Relaxed point defects in ZnTiO3 (R3c)

Each is one defect in a periodic cell, named by the atoms that it adds and removes. Nearby atoms may have rearranged, and its site needn't be the most stable one. Unless it was free, the lattice is the bulk crystal's, which may come from another functional.

One interstitial Zn atom (O48Ti16Zn17, charge +3, atomic moments summing to 0.9 μB), relaxed in r2SCAN:
81
Lattice="-5.0827 -8.8034 0 -10.1653 0 0 -5.0827 -2.9345 -9.1683" pbc="T T T"
Ti -7.621 -7.361 -9.098
Ti -12.737 -7.325 -9.102
Ti -10.139 -2.917 -9.099
O -10.816 -10.275 -8.28
O -6.025 -4.233 -8.276
O -13.63 -3.106 -8.304
O -15.873 -10.205 -8.23
O -8.609 -8.676 -8.198
O -13.709 -8.642 -8.218
O -16.156 -7.551 -8.218
O -11.069 -7.555 -8.21
O -13.37 -5.816 -8.199
O -8.254 -5.815 -8.204
O -11.153 -4.249 -8.21
O -8.516 -3.117 -8.194
Zn -17.75 -10.281 -7.609
Zn -12.722 -10.233 -7.6
Zn -15.278 -5.895 -7.606
Zn -10.163 -5.872 -7.577
Zn -5.071 -2.931 -7.049
Ti -15.247 -8.798 -6.822
Ti -10.171 -8.739 -6.808
Ti -12.644 -4.419 -6.833
Ti -7.669 -4.431 -6.808
O -11.799 -9.013 -5.953
O -14.394 -4.482 -5.969
O -12.074 -2.882 -5.957
O -9.262 -10.215 -5.95
O -14.253 -10.115 -5.922
O -16.899 -9.019 -5.94
O -14.611 -7.266 -5.936
O -9.505 -7.276 -5.923
O -11.722 -5.729 -5.924
O -6.636 -5.707 -5.936
O -9.279 -4.594 -5.925
O -6.866 -2.903 -5.944
Zn -12.715 -7.352 -5.287
Zn -7.606 -7.339 -5.28
Zn -10.179 -2.919 -5.288
Zn -5.1 -2.936 -4.733
Ti -10.168 -5.862 -4.527
Ti -5.086 -5.864 -4.537
Ti -7.633 -1.474 -4.541
Ti -2.55 -1.469 -4.541
O -8.294 -8.76 -3.689
O -13.34 -8.741 -3.676
O -6.089 -7.186 -3.676
O -13.608 -6.045 -3.686
O -8.602 -2.806 -3.683
O -11.075 -1.688 -3.673
O -11.15 -7.192 -3.645
O -8.531 -6.063 -3.633
O -10.823 -4.354 -3.638
O -5.731 -4.395 -3.532
O -3.502 -2.773 -3.543
O -6.023 -1.646 -3.535
Zn -15.25 -8.81 -3.304
Zn -10.149 -8.801 -2.948
Zn -12.72 -4.419 -2.944
Zn -7.636 -4.39 -2.947
Ti -12.636 -7.328 -2.286
Ti -7.654 -7.288 -2.279
Ti -10.192 -3.001 -2.283
Ti -5.077 -2.933 -2.067
O -6.654 -8.698 -1.434
O -14.364 -7.486 -1.441
O -9.26 -7.545 -1.361
O -12.059 -5.814 -1.359
O -9.173 -4.26 -1.35
O -9.463 -1.426 -1.447
O -11.719 -8.634 -1.338
O -6.985 -5.84 -1.33
O -4.1 -4.275 -1.27
O -11.783 -3.137 -1.334
O -6.733 -3.122 -1.28
O -4.41 -1.414 -1.277
Zn -10.165 -5.876 -0.673
Zn -5.104 -5.872 -0.634
Zn -2.523 -1.485 -0.632
Zn -7.604 -1.445 -0.648
Ti -15.229 -8.812 -0.422
